Relaxed point defects in SbTe12Ag3Ta2Cs6 (Cc)

Each is one defect in a periodic cell, named by the atoms that it adds and removes. Nearby atoms may have rearranged, and its site needn't be the most stable one. Unless it was free, the lattice is the bulk crystal's, which may come from another functional.

One Ag vacancy (Ag11Cs24Sb4Ta8Te48, net moment 0.8 μB), relaxed in r2SCAN+rVV10:
95
Lattice="-14.9325 0 -0.0628 22.3328 0 -13.4647 0 -19.6622 0" pbc="T T T"
Te 5.623 -18.053 -12.056
Cs 9.006 -15.844 -12.077
Te 19.095 -15.735 -11.985
Cs 16.719 -5.768 -11.96
Cs 16.9 -18.944 -11.891
Cs 9.544 -9.109 -11.916
Te 13.339 -8.056 -11.914
Te 11.659 -5.897 -11.871
Cs 9.069 -2.263 -11.858
Te 7.149 -12.28 -11.773
Cs 16.725 -12.235 -11.847
Te 4.488 -2.723 -11.77
Te 11.574 -19.071 -11.734
Te 14.768 -15.584 -11.705
Te 11.584 -12.762 -11.749
Te 19.092 -9.244 -11.676
Te 7.432 -5.769 -11.682
Te 14.586 -2.425 -11.678
Ag 5.572 -14.096 -10.284
Ag 13.198 -17.364 -10.223
Ta 13.163 -14.189 -10.179
Ta 5.681 -10.763 -10.21
Ag 5.795 -7.517 -10.23
Ta 5.817 -4.304 -10.19
Ag 13.007 -4.163 -10.156
Ta 13.08 -0.899 -10.153
Ag 12.32 -11.411 -9.476
Sb 6.099 -18.632 -9.314
Sb 13.835 -8.495 -9.167
Cs 1.951 -2.757 -8.795
Te -0.315 -19.127 -8.656
Cs 9.05 -12.933 -8.657
Te 4.209 -12.271 -8.656
Te 4.196 -5.765 -8.719
Te 6.774 -16.029 -8.562
Te 11.661 -15.655 -8.625
Te -0.318 -12.661 -8.641
Te 7.225 -9.338 -8.642
Te 7.183 -2.801 -8.57
Te 11.568 -2.358 -8.601
Cs 2.236 -15.613 -8.399
Te -0.668 -5.912 -8.379
Te 11.311 -9.213 -8.259
Cs 9.674 -5.761 -8.3
Te 3.674 -19.064 -8.183
Cs 9.637 -18.843 -8.125
Cs 2.396 -9.01 -8.13
Te 0.537 -3.904 -5.366
Cs -2.076 -13.731 -5.326
Te -5.44 -11.562 -5.308
Cs 5.397 -3.894 -5.349
Cs 5.472 -17.282 -5.182
Te 7.849 -13.755 -5.158
Cs 5.81 -10.523 -5.156
Te 2.075 -1.639 -5.219
Cs -1.69 -0.721 -5.213
Te -4.075 -17.251 -5.058
Te 0.494 -16.741 -5.054
Cs -2.026 -7.487 -5.123
Te 3.623 -13.867 -4.968
Te 0.433 -10.393 -5.024
Te 3.468 -7.398 -4.996
Te 7.991 -6.937 -4.938
Te -3.818 -4.05 -4.949
Te 7.847 -0.597 -4.947
Ag -5.661 -15.476 -3.568
Ag 1.81 -5.622 -3.593
Ta -5.56 -18.744 -3.482
Ta 2.02 -15.282 -3.464
Ag 2.032 -12.106 -3.486
Ta 1.954 -8.903 -3.463
Ag -5.436 -2.284 -3.502
Ta -5.419 -5.452 -3.429
Ag 1.206 -18.053 -2.75
Ag -6.238 -8.207 -2.666
Sb -4.833 -11.114 -2.594
Sb 2.584 -1.279 -2.466
Cs -2.066 -16.687 -1.987
Te -7.057 -17.25 -1.938
Te -11.458 -16.782 -1.901
Te 0.466 -13.841 -1.935
Te -11.449 -10.335 -1.946
Te 0.459 -7.409 -1.925
Cs -9.539 -6.811 -1.929
Te -6.98 -4.008 -1.914
Te -4.008 -0.491 -1.907
Te -3.96 -6.932 -1.788
Te -4.402 -13.685 -1.735
Te -12.002 -3.873 -1.709
Cs -8.953 -13.838 -1.636
Cs -1.397 -4.017 -1.575
Te -7.3 -10.42 -1.524
Te 0.084 -0.529 -1.513
Cs -8.864 -0.813 -1.362
Cs -1.373 -10.616 -1.343
